Relaxed structures from a DFT study of acetic acid adsorbed on bare monoclinic HfO2(-111)

They can include metastable forms and reference structures, such as a clean host or a free molecule. Learned potentials proposed many of the starting structures, and made any amorphous part.

A slab (2 C, 4 H, 36 Hf and 74 O atoms), relaxed in r2SCAN+rVV10 with the first 36 atoms held:
116
Lattice="11.8704 0 0 -4.9449 11.0328 0 0 0 30" pbc="T T F"
O 7.925 3.174 5
O 2.319 6.852 5
O -3.286 10.529 5
O 10.59 0.415 5.448
O 4.985 4.093 5.448
O -0.62 7.771 5.448
O 4.385 0.5 5.553
O -1.22 4.177 5.553
O 5.045 7.855 5.553
O 8.164 0.628 5.949
Hf 9.442 2.306 5.904
O 2.559 4.306 5.949
Hf 3.837 5.984 5.904
O -3.046 7.983 5.949
Hf -1.768 9.662 5.904
O 1.771 1.988 6.135
O 8.036 5.665 6.135
O 2.431 9.343 6.135
Hf 3.791 2.556 6.16
Hf -1.815 6.234 6.16
Hf 4.451 9.911 6.16
Hf 6.25 0.095 6.445
Hf 0.579 0.316 6.425
Hf 0.645 3.773 6.445
Hf 6.844 3.994 6.425
Hf 6.91 7.45 6.445
Hf 1.239 7.671 6.425
O 5.826 2.099 6.943
O 0.221 5.776 6.943
O 6.486 9.454 6.943
O -0.571 2.208 7.154
O 5.695 5.886 7.154
O 0.089 9.564 7.154
O 8.513 3.061 7.492
O 2.908 6.738 7.492
O -2.697 10.416 7.492
O 3.736 2.888 8.131
O -1.882 6.543 8.121
O 4.39 10.234 8.137
O 6.64 0.171 8.505
O 1.025 3.839 8.501
O 7.284 7.54 8.489
O 0.228 0.268 8.729
O 6.495 3.937 8.73
O 0.893 7.62 8.726
Hf 5.484 2.027 9.034
Hf -0.101 5.698 9.043
Hf 6.134 9.376 9.033
O 4.228 0.428 9.221
O 4.871 7.786 9.24
Hf -0.299 2.234 9.306
O -1.375 4.102 9.278
Hf 5.987 5.918 9.268
Hf 0.379 9.585 9.274
O 9.621 1.665 9.542
Hf 8.536 3.53 9.494
Hf 2.919 7.184 9.532
O -1.581 9.045 9.524
Hf -2.667 10.879 9.463
O 4.055 5.347 9.564
Hf 2.77 3.79 9.742
Hf -2.845 7.447 9.713
Hf 8.369 0.065 9.755
O 1.783 1.831 10.04
O 8.033 5.51 10.037
O 2.429 9.171 10.072
O 7.226 1.919 10.291
O 1.628 5.588 10.266
O -3.992 9.288 10.269
O 4.529 2.897 10.637
O -1.081 6.686 10.564
O 5.199 10.274 10.651
O 6.014 6.399 11.274
O 0.38 9.981 11.305
O -0.305 2.484 11.36
O 8.849 3.565 11.639
O -2.393 10.925 11.592
O 3.146 7.196 11.69
O 2.422 3.638 11.812
O -3.184 7.365 11.8
O 3.083 11.008 11.845
Hf 1.51 1.688 12.197
Hf 7.612 1.974 12.343
O -0.087 5.055 12.341
Hf 7.649 5.475 12.346
Hf -3.612 9.357 12.33
Hf 2.066 9.065 12.364
Hf 1.937 5.573 12.506
Hf -1.161 6.887 12.534
Hf 4.485 3.218 12.607
O 6.511 3.77 12.63
Hf 5.136 10.57 12.624
O 0.262 0.121 12.766
O 5.715 1.444 12.842
O 0.84 7.383 12.786
O 6.348 8.824 12.791
Hf -1.285 3.515 12.858
Hf 5.048 7.121 12.853
Hf -0.51 10.787 12.89
O 4.002 5.22 13.129
O -1.758 8.972 13.216
O 3.284 1.648 13.309
O 9.479 1.587 13.253
O -2.367 5.412 13.326
O 3.935 9.027 13.322
O 0.567 2.719 13.766
O 6.593 6.297 13.771
O 0.996 9.927 13.791
O 1.548 4.715 14.386
C 0.828 3.666 14.762
O -0.665 4.048 14.966
H -0.747 4.96 15.266
H 2.296 2.602 15.849
C 1.309 3.025 16.038
H 0.628 2.235 16.346
H 1.391 3.777 16.822

A slab (2 C, 4 H, 36 Hf and 74 O atoms), relaxed in r2SCAN+rVV10 with the first 36 atoms held:
116
Lattice="11.8704 0 0 -4.9449 11.0328 0 0 0 30" pbc="T T F"
O 7.925 3.174 5
O 2.319 6.852 5
O -3.286 10.529 5
O 10.59 0.415 5.448
O 4.985 4.093 5.448
O -0.62 7.771 5.448
O 4.385 0.5 5.553
O -1.22 4.177 5.553
O 5.045 7.855 5.553
O 8.164 0.628 5.949
Hf 9.442 2.306 5.904
O 2.559 4.306 5.949
Hf 3.837 5.984 5.904
O -3.046 7.983 5.949
Hf -1.768 9.662 5.904
O 1.771 1.988 6.135
O 8.036 5.665 6.135
O 2.431 9.343 6.135
Hf 3.791 2.556 6.16
Hf -1.815 6.234 6.16
Hf 4.451 9.911 6.16
Hf 6.25 0.095 6.445
Hf 0.579 0.316 6.425
Hf 0.645 3.773 6.445
Hf 6.844 3.994 6.425
Hf 6.91 7.45 6.445
Hf 1.239 7.671 6.425
O 5.826 2.099 6.943
O 0.221 5.776 6.943
O 6.486 9.454 6.943
O -0.571 2.208 7.154
O 5.695 5.886 7.154
O 0.089 9.564 7.154
O 8.513 3.061 7.492
O 2.908 6.738 7.492
O -2.697 10.416 7.492
O 3.725 2.909 8.143
O -1.871 6.566 8.129
O 4.41 10.269 8.122
O 6.634 0.18 8.493
O 1.05 3.856 8.508
O 7.294 7.533 8.492
O 0.249 0.286 8.745
O 6.489 3.948 8.729
O 0.88 7.606 8.746
Hf 5.471 2.033 9.039
Hf -0.107 5.689 9.038
Hf 6.147 9.38 9.026
O 4.21 0.422 9.174
O -1.394 4.109 9.167
O 4.87 7.797 9.179
Hf -0.273 2.261 9.279
Hf 5.971 5.924 9.278
Hf 0.372 9.591 9.263
Hf 8.539 3.551 9.491
Hf 2.929 7.21 9.497
Hf -2.664 10.9 9.502
O 9.664 1.68 9.6
O 4.038 5.354 9.572
O -1.573 9.015 9.569
Hf 8.374 0.088 9.714
Hf -2.844 7.426 9.727
Hf 2.81 3.757 9.818
O 2.432 9.201 10.017
O 1.776 1.864 10.127
O 7.996 5.52 10.06
O 7.237 1.928 10.251
O 1.606 5.575 10.314
O -4.005 9.263 10.268
O -1.135 6.519 10.645
O 5.181 10.238 10.637
O 4.511 2.836 10.653
O -0.219 2.828 11.283
O 5.954 6.424 11.294
O 0.407 10.073 11.262
O 8.852 3.572 11.6
O 3.236 7.255 11.591
O -2.371 10.857 11.578
O 8.04 0.02 11.799
O -3.214 7.367 11.832
O 2.608 3.804 12.03
Hf 7.639 2.006 12.291
Hf 7.601 5.47 12.343
Hf 2.079 9.155 12.309
Hf -3.61 9.37 12.308
Hf 1.409 1.812 12.368
Hf 1.912 5.778 12.397
O 0.797 7.523 12.482
O 0.231 0.16 12.575
O 6.496 3.748 12.563
Hf -1.209 6.91 12.605
Hf 5.126 10.643 12.592
O 5.744 1.357 12.803
Hf 4.544 2.989 12.752
Hf -1.206 3.507 12.867
O 0.047 5.208 12.918
Hf 5.045 7.297 12.882
O 6.363 8.898 12.901
Hf -0.553 10.722 12.87
O 9.49 1.622 13.209
O -1.763 8.934 13.24
O 3.251 1.488 13.313
O -2.403 5.367 13.323
O 3.929 9.133 13.296
O 0.316 2.626 13.773
O 3.437 6.111 13.772
O 6.476 6.252 13.768
O 0.992 9.887 13.766
O 4.613 3.638 14.663
H 3.6 5.761 14.718
C 4.875 4.333 15.727
H 6.943 4.256 16.03
O 4.21 5.322 16.039
C 6.049 3.88 16.536
H 6.106 2.793 16.57
H 6.014 4.303 17.536

A slab (2 C, 4 H, 36 Hf and 74 O atoms), relaxed in r2SCAN+rVV10 with the first 36 atoms held:
116
Lattice="11.8704 0 0 -4.9449 11.0328 0 0 0 30" pbc="T T F"
O 7.925 3.174 5
O 2.319 6.852 5
O -3.286 10.529 5
O 10.59 0.415 5.448
O 4.985 4.093 5.448
O -0.62 7.771 5.448
O 4.385 0.5 5.553
O -1.22 4.177 5.553
O 5.045 7.855 5.553
O 8.164 0.628 5.949
Hf 9.442 2.306 5.904
O 2.559 4.306 5.949
Hf 3.837 5.984 5.904
O -3.046 7.983 5.949
Hf -1.768 9.662 5.904
O 1.771 1.988 6.135
O 8.036 5.665 6.135
O 2.431 9.343 6.135
Hf 3.791 2.556 6.16
Hf -1.815 6.234 6.16
Hf 4.451 9.911 6.16
Hf 6.25 0.095 6.445
Hf 0.579 0.316 6.425
Hf 0.645 3.773 6.445
Hf 6.844 3.994 6.425
Hf 6.91 7.45 6.445
Hf 1.239 7.671 6.425
O 5.826 2.099 6.943
O 0.221 5.776 6.943
O 6.486 9.454 6.943
O -0.571 2.208 7.154
O 5.695 5.886 7.154
O 0.089 9.564 7.154
O 8.513 3.061 7.492
O 2.908 6.738 7.492
O -2.697 10.416 7.492
O 3.734 2.874 8.132
O -1.872 6.574 8.135
O 4.392 10.251 8.118
O 6.624 0.185 8.496
O 1.037 3.845 8.498
O 7.297 7.521 8.495
O 0.23 0.265 8.731
O 6.499 3.949 8.729
O 0.886 7.62 8.733
Hf 5.484 2.022 9.03
Hf -0.117 5.699 9.02
Hf 6.154 9.377 9.033
O -1.384 4.107 9.186
O 4.879 7.783 9.206
O 4.218 0.426 9.256
Hf -0.283 2.229 9.273
Hf 5.98 5.916 9.273
Hf 0.376 9.597 9.296
Hf 8.546 3.553 9.492
Hf 2.933 7.22 9.489
Hf -2.676 10.853 9.526
O 9.644 1.682 9.573
O 4.03 5.345 9.555
O -1.562 9.015 9.571
Hf 8.369 0.086 9.718
Hf 2.769 3.755 9.732
Hf -2.847 7.449 9.762
O 2.421 9.199 10.038
O 1.782 1.803 10.072
O 8.035 5.53 10.069
O 7.223 1.933 10.268
O 1.616 5.6 10.269
O -3.992 9.271 10.252
O 4.537 2.915 10.636
O -1.08 6.544 10.636
O 5.139 10.252 10.6
O -0.245 2.721 11.276
O 5.984 6.338 11.289
O 0.365 9.999 11.325
O 8.841 3.569 11.604
O 3.225 7.233 11.604
O -2.37 10.854 11.745
O 8.022 0.016 11.815
O 2.432 3.686 11.81
O -3.123 7.399 11.876
Hf 1.426 1.762 12.327
Hf 7.631 2.03 12.312
Hf 2.026 5.672 12.318
Hf 2.059 9.129 12.345
Hf 7.678 5.483 12.357
O 0.141 0.137 12.515
Hf -3.7 9.365 12.452
Hf 4.472 3.276 12.598
Hf -1.081 6.783 12.598
O 6.255 8.821 12.633
Hf 5.073 10.578 12.568
O 6.515 3.811 12.676
O 0.909 7.428 12.698
O 5.714 1.519 12.815
O 0.116 5.095 12.816
Hf -1.183 3.418 12.873
Hf 5.054 7.153 12.856
Hf -0.451 10.937 12.942
O 9.466 1.61 13.225
O 3.87 5.278 13.234
O 3.288 1.773 13.316
O -2.318 5.314 13.337
O 3.911 9.032 13.332
O -1.525 8.794 13.391
O 0.343 2.555 13.773
O 6.607 6.34 13.767
O 1.088 10.019 13.779
O -3.404 9.359 14.499
C -2.092 9.153 14.65
O -1.454 10.484 14.902
H 2.776 0.05 15.162
H -2.12 7.218 15.526
C -1.686 8.199 15.739
H -0.598 8.141 15.79
H -2.077 8.537 16.697

A slab (2 C, 4 H, 36 Hf and 74 O atoms), relaxed in r2SCAN+rVV10 with the first 36 atoms held:
116
Lattice="11.8704 0 0 -4.9449 11.0328 0 0 0 30" pbc="T T F"
O 7.925 3.174 5
O 2.319 6.852 5
O -3.286 10.529 5
O 10.59 0.415 5.448
O 4.985 4.093 5.448
O -0.62 7.771 5.448
O 4.385 0.5 5.553
O -1.22 4.177 5.553
O 5.045 7.855 5.553
O 8.164 0.628 5.949
Hf 9.442 2.306 5.904
O 2.559 4.306 5.949
Hf 3.837 5.984 5.904
O -3.046 7.983 5.949
Hf -1.768 9.662 5.904
O 1.771 1.988 6.135
O 8.036 5.665 6.135
O 2.431 9.343 6.135
Hf 3.791 2.556 6.16
Hf -1.815 6.234 6.16
Hf 4.451 9.911 6.16
Hf 6.25 0.095 6.445
Hf 0.579 0.316 6.425
Hf 0.645 3.773 6.445
Hf 6.844 3.994 6.425
Hf 6.91 7.45 6.445
Hf 1.239 7.671 6.425
O 5.826 2.099 6.943
O 0.221 5.776 6.943
O 6.486 9.454 6.943
O -0.571 2.208 7.154
O 5.695 5.886 7.154
O 0.089 9.564 7.154
O 8.513 3.061 7.492
O 2.908 6.738 7.492
O -2.697 10.416 7.492
O 3.735 2.888 8.129
O -1.855 6.592 8.122
O 4.386 10.264 8.143
O 6.656 0.178 8.508
O 1.029 3.855 8.492
O 7.295 7.536 8.493
O 0.224 0.27 8.729
O 6.485 3.929 8.746
O 0.909 7.642 8.745
Hf 5.498 2.012 9.038
Hf -0.118 5.703 9.026
Hf 6.132 9.388 9.039
O 4.211 0.432 9.166
O -1.396 4.119 9.178
O 4.871 7.777 9.173
Hf -0.295 2.247 9.277
Hf 5.977 5.914 9.263
Hf 0.387 9.617 9.28
Hf 8.534 3.533 9.497
Hf 2.941 7.223 9.502
Hf -2.671 10.906 9.491
O 9.643 1.676 9.572
O 4.033 5.338 9.57
O -1.546 9.035 9.6
Hf 2.761 3.749 9.727
Hf -2.836 7.443 9.714
Hf 8.415 0.079 9.818
O 8.037 5.523 10.017
O 1.731 1.843 10.06
O 2.436 9.22 10.127
O 7.212 1.897 10.314
O 1.6 5.586 10.268
O -3.973 9.283 10.251
O 4.47 2.841 10.645
O -1.085 6.561 10.637
O 5.171 10.191 10.653
O -0.311 2.748 11.294
O 6.013 6.397 11.262
O 0.442 10.184 11.283
O 8.842 3.577 11.591
O 3.235 7.179 11.578
O -2.358 10.927 11.6
O 2.392 3.69 11.832
O -3.17 7.375 11.799
O 8.213 0.127 12.03
Hf 1.336 1.793 12.342
Hf 7.685 5.477 12.309
Hf 1.995 5.693 12.308
Hf -3.571 9.362 12.291
Hf 7.517 2.101 12.397
Hf 2.07 9.168 12.368
O 6.402 3.846 12.481
O 0.231 0.071 12.561
Hf 4.396 3.233 12.605
Hf -1.139 6.965 12.592
O 0.891 7.516 12.574
O 6.405 8.713 12.804
Hf 5.204 10.345 12.752
O 5.652 1.531 12.919
Hf -1.22 3.621 12.881
O 0.098 5.221 12.901
Hf 5.053 7.045 12.87
Hf -0.546 10.863 12.867
O 3.843 5.257 13.24
O -1.719 8.978 13.209
O 3.202 1.689 13.323
O -2.336 5.456 13.295
O 3.912 8.844 13.313
O 9.042 2.435 13.772
O 0.212 2.575 13.767
O 6.597 6.21 13.766
O 0.976 9.982 13.773
H 9.209 2.086 14.718
O 5.278 10.996 14.662
C 10.503 0.668 15.715
H 0.706 0.631 15.981
O 9.837 1.653 16.034
C 11.699 0.232 16.5
H 6.834 10.179 16.527
H -0.197 0.649 17.503

A slab (2 C, 4 H, 36 Hf and 74 O atoms), relaxed in r2SCAN+rVV10 with the first 36 atoms held:
116
Lattice="11.8704 0 0 -4.9449 11.0328 0 0 0 30" pbc="T T F"
O 7.925 3.174 5
O 2.319 6.852 5
O -3.286 10.529 5
O 10.59 0.415 5.448
O 4.985 4.093 5.448
O -0.62 7.771 5.448
O 4.385 0.5 5.553
O -1.22 4.177 5.553
O 5.045 7.855 5.553
O 8.164 0.628 5.949
Hf 9.442 2.306 5.904
O 2.559 4.306 5.949
Hf 3.837 5.984 5.904
O -3.046 7.983 5.949
Hf -1.768 9.662 5.904
O 1.771 1.988 6.135
O 8.036 5.665 6.135
O 2.431 9.343 6.135
Hf 3.791 2.556 6.16
Hf -1.815 6.234 6.16
Hf 4.451 9.911 6.16
Hf 6.25 0.095 6.445
Hf 0.579 0.316 6.425
Hf 0.645 3.773 6.445
Hf 6.844 3.994 6.425
Hf 6.91 7.45 6.445
Hf 1.239 7.671 6.425
O 5.826 2.099 6.943
O 0.221 5.776 6.943
O 6.486 9.454 6.943
O -0.571 2.208 7.154
O 5.695 5.886 7.154
O 0.089 9.564 7.154
O 8.513 3.061 7.492
O 2.908 6.738 7.492
O -2.697 10.416 7.492
O 3.739 2.909 8.132
O -1.873 6.585 8.127
O 4.397 10.238 8.133
O 6.639 0.173 8.498
O 1.03 3.849 8.497
O 7.301 7.539 8.498
O 0.227 0.26 8.733
O 6.497 3.944 8.737
O 0.89 7.63 8.728
Hf 5.48 2.031 9.03
Hf 6.149 9.366 9.035
Hf -0.12 5.712 9.06
O 4.208 0.437 9.178
O -1.387 4.103 9.203
O 4.873 7.782 9.206
Hf -0.279 2.243 9.266
Hf 5.993 5.926 9.275
Hf 0.363 9.598 9.271
Hf 8.543 3.54 9.497
Hf 2.929 7.171 9.49
Hf -2.68 10.904 9.483
O 9.637 1.666 9.552
O 4.06 5.344 9.581
O -1.565 9.049 9.594
Hf 8.383 0.093 9.727
Hf 2.754 3.774 9.758
Hf -2.814 7.426 9.765
O 1.766 1.85 10.041
O 2.435 9.172 10.05
O 8.036 5.518 10.057
O 7.217 1.911 10.277
O 1.635 5.6 10.254
O -3.988 9.276 10.294
O -1.123 6.563 10.625
O 5.181 10.242 10.65
O 4.511 2.872 10.653
O -0.289 2.65 11.277
O 6.046 6.437 11.279
O 0.445 10.157 11.279
O 8.829 3.545 11.605
O 3.237 7.247 11.64
O -2.379 10.953 11.597
O 3.082 11.017 11.822
O 2.416 3.705 11.853
O -3.143 7.374 11.892
Hf 2.156 9.071 12.185
Hf 1.386 1.82 12.347
Hf 7.608 1.984 12.329
Hf 7.699 5.45 12.344
O 0.84 7.542 12.348
Hf -3.606 9.375 12.341
Hf 1.998 5.7 12.442
Hf 4.483 3.239 12.611
O 6.5 3.771 12.612
O 0.037 5.125 12.598
Hf 5.131 10.583 12.618
O 0.228 0.127 12.651
Hf -1.127 6.889 12.689
Hf -1.21 3.492 12.839
Hf -0.623 10.881 12.781
O 5.723 1.426 12.911
Hf 5.11 7.128 12.877
O 6.366 8.844 12.881
O 4.003 5.238 13.129
O 9.462 1.575 13.225
O -1.733 9.087 13.246
O 3.269 1.683 13.302
O -2.35 5.304 13.334
O 3.915 9.037 13.307
O 0.326 2.659 13.772
O 6.626 6.266 13.779
O 0.942 9.856 13.849
H 0.595 9.113 14.359
O 1.761 6.114 14.537
O -0.324 6.927 14.738
C 0.762 6.504 15.221
C 0.9 6.438 16.711
H 0.81 5.389 17.004
H 1.892 6.771 17.012
H 0.121 7.012 17.203

A slab (2 C, 4 H, 36 Hf and 74 O atoms), relaxed in r2SCAN+rVV10 with the first 36 atoms held:
116
Lattice="11.8704 0 0 -4.9449 11.0328 0 0 0 30" pbc="T T F"
O 7.925 3.174 5
O 2.319 6.852 5
O -3.286 10.529 5
O 10.59 0.415 5.448
O 4.985 4.093 5.448
O -0.62 7.771 5.448
O 4.385 0.5 5.553
O -1.22 4.177 5.553
O 5.045 7.855 5.553
O 8.164 0.628 5.949
Hf 9.442 2.306 5.904
O 2.559 4.306 5.949
Hf 3.837 5.984 5.904
O -3.046 7.983 5.949
Hf -1.768 9.662 5.904
O 1.771 1.988 6.135
O 8.036 5.665 6.135
O 2.431 9.343 6.135
Hf 3.791 2.556 6.16
Hf -1.815 6.234 6.16
Hf 4.451 9.911 6.16
Hf 6.25 0.095 6.445
Hf 0.579 0.316 6.425
Hf 0.645 3.773 6.445
Hf 6.844 3.994 6.425
Hf 6.91 7.45 6.445
Hf 1.239 7.671 6.425
O 5.826 2.099 6.943
O 0.221 5.776 6.943
O 6.486 9.454 6.943
O -0.571 2.208 7.154
O 5.695 5.886 7.154
O 0.089 9.564 7.154
O 8.513 3.061 7.492
O 2.908 6.738 7.492
O -2.697 10.416 7.492
O 3.737 2.914 8.131
O -1.873 6.58 8.126
O 4.404 10.252 8.132
O 6.642 0.185 8.495
O 1.03 3.841 8.501
O 7.302 7.541 8.497
O 0.237 0.269 8.733
O 6.491 3.945 8.731
O 0.886 7.627 8.733
Hf 5.478 2.03 9.029
Hf 6.15 9.37 9.033
Hf -0.118 5.712 9.061
O 4.207 0.435 9.151
O -1.386 4.095 9.209
O 4.87 7.791 9.191
Hf -0.293 2.243 9.27
Hf 5.988 5.934 9.274
Hf 0.379 9.599 9.275
Hf 8.532 3.541 9.484
Hf 2.922 7.202 9.509
Hf -2.661 10.884 9.47
O 9.636 1.672 9.557
O 4.061 5.353 9.59
O -1.555 9.039 9.607
Hf 8.376 0.084 9.734
Hf 2.765 3.795 9.749
Hf -2.815 7.418 9.763
O 2.434 9.195 10.04
O 1.775 1.842 10.052
O 8.021 5.516 10.05
O 7.216 1.923 10.281
O 1.636 5.597 10.25
O -3.98 9.281 10.284
O 4.499 2.866 10.649
O -1.148 6.512 10.629
O 5.195 10.252 10.649
O -0.265 2.625 11.318
O 6.04 6.479 11.271
O 0.448 10.213 11.254
O 8.859 3.551 11.588
O 3.248 7.249 11.644
O -2.382 10.978 11.594
O 8.055 0.016 11.831
O 2.405 3.694 11.854
O -3.154 7.38 11.878
Hf 1.51 1.729 12.21
O 0.807 7.521 12.218
Hf 7.607 2 12.33
Hf 7.675 5.493 12.34
Hf 2.088 9.127 12.28
Hf -3.597 9.386 12.328
Hf 2 5.723 12.422
O 6.506 3.804 12.543
Hf 4.487 3.251 12.607
Hf 5.14 10.592 12.614
O 0.246 0.166 12.677
O 0.062 5.087 12.682
Hf -1.119 6.923 12.691
Hf -1.276 3.523 12.785
Hf 5.082 7.164 12.868
O 6.374 8.865 12.866
Hf -0.496 10.829 12.873
O 5.734 1.499 12.954
O 3.994 5.234 13.13
O 9.486 1.64 13.241
O -1.743 9.058 13.2
O 3.261 1.697 13.324
O -2.354 5.302 13.309
O 3.941 9.061 13.305
O 6.607 6.287 13.773
O 0.987 9.871 13.751
O 0.362 2.619 13.866
H 0.855 3.143 14.503
O 1.851 6.418 14.457
O -0.303 7 14.692
C 0.887 6.965 15.096
H 1.462 8.676 16.126
C 1.22 7.64 16.386
H 2.088 7.186 16.857
H 0.36 7.649 17.052

A slab (36 Hf and 72 O atoms), relaxed in r2SCAN+rVV10 with the first 36 atoms held:
108
Lattice="11.8704 0 0 -4.9449 11.0328 0 0 0 26" pbc="T T F"
O 7.925 3.174 5
O 2.319 6.852 5
O -3.286 10.529 5
O 10.59 0.415 5.448
O 4.985 4.093 5.448
O -0.62 7.771 5.448
O 4.385 0.5 5.553
O -1.22 4.177 5.553
O 5.045 7.855 5.553
O 8.164 0.628 5.949
Hf 9.442 2.306 5.904
O 2.559 4.306 5.949
Hf 3.837 5.984 5.904
O -3.046 7.983 5.949
Hf -1.768 9.662 5.904
O 1.771 1.988 6.135
O 8.036 5.665 6.135
O 2.431 9.343 6.135
Hf 3.791 2.556 6.16
Hf -1.815 6.234 6.16
Hf 4.451 9.911 6.16
Hf 6.25 0.095 6.445
Hf 0.579 0.316 6.425
Hf 0.645 3.773 6.445
Hf 6.844 3.994 6.425
Hf 6.91 7.45 6.445
Hf 1.239 7.671 6.425
O 5.826 2.099 6.943
O 0.221 5.776 6.943
O 6.486 9.454 6.943
O -0.571 2.208 7.154
O 5.695 5.886 7.154
O 0.089 9.564 7.154
O 8.513 3.061 7.492
O 2.908 6.738 7.492
O -2.697 10.416 7.492
O 3.736 2.892 8.131
O -1.869 6.57 8.131
O 4.397 10.247 8.131
O 6.636 0.182 8.496
O 1.031 3.859 8.496
O 7.296 7.537 8.496
O 0.225 0.263 8.733
O 6.49 3.94 8.733
O 0.885 7.618 8.733
Hf 5.486 2.024 9.033
Hf -0.119 5.701 9.033
Hf 6.146 9.379 9.033
O 4.214 0.431 9.199
O -1.391 4.108 9.199
O 4.874 7.786 9.199
Hf -0.287 2.24 9.274
Hf 5.978 5.917 9.275
Hf 0.373 9.595 9.275
Hf 8.538 3.539 9.5
Hf 2.933 7.217 9.501
Hf -2.672 10.895 9.501
O 9.642 1.67 9.576
O 4.037 5.348 9.576
O -1.568 9.025 9.576
Hf 8.371 0.077 9.742
Hf 2.766 3.755 9.742
Hf -2.839 7.433 9.742
O 1.761 1.839 10.042
O 8.027 5.516 10.042
O 2.421 9.194 10.042
O 7.22 1.919 10.278
O 1.615 5.596 10.278
O -3.99 9.274 10.278
O 4.515 2.886 10.644
O -1.09 6.563 10.645
O 5.175 10.242 10.644
O -0.262 2.718 11.282
O 6.002 6.393 11.283
O 0.397 10.072 11.283
O 8.821 3.57 11.62
O 3.217 7.248 11.62
O -2.389 10.926 11.62
O 8.031 0.003 11.831
O 2.426 3.681 11.831
O -3.179 7.358 11.832
Hf 1.408 1.785 12.35
Hf 7.608 2.006 12.33
Hf 7.673 5.462 12.349
Hf 2.003 5.684 12.331
Hf 2.068 9.141 12.35
Hf -3.603 9.361 12.33
O 0.216 0.114 12.639
Hf 4.461 3.222 12.615
O 6.482 3.791 12.641
Hf -1.143 6.9 12.615
O 0.877 7.469 12.639
Hf 5.122 10.578 12.615
O 5.693 1.474 12.828
O 0.088 5.152 12.828
O 6.353 8.829 12.828
Hf -1.191 3.474 12.871
Hf 5.075 7.151 12.872
Hf -0.531 10.828 12.871
O 9.471 1.602 13.224
O 3.866 5.28 13.225
O -1.739 8.957 13.224
O 3.267 1.685 13.326
O -2.338 5.361 13.326
O 3.927 9.04 13.326
O 0.326 2.604 13.774
O 6.593 6.283 13.774
O 0.987 9.96 13.774
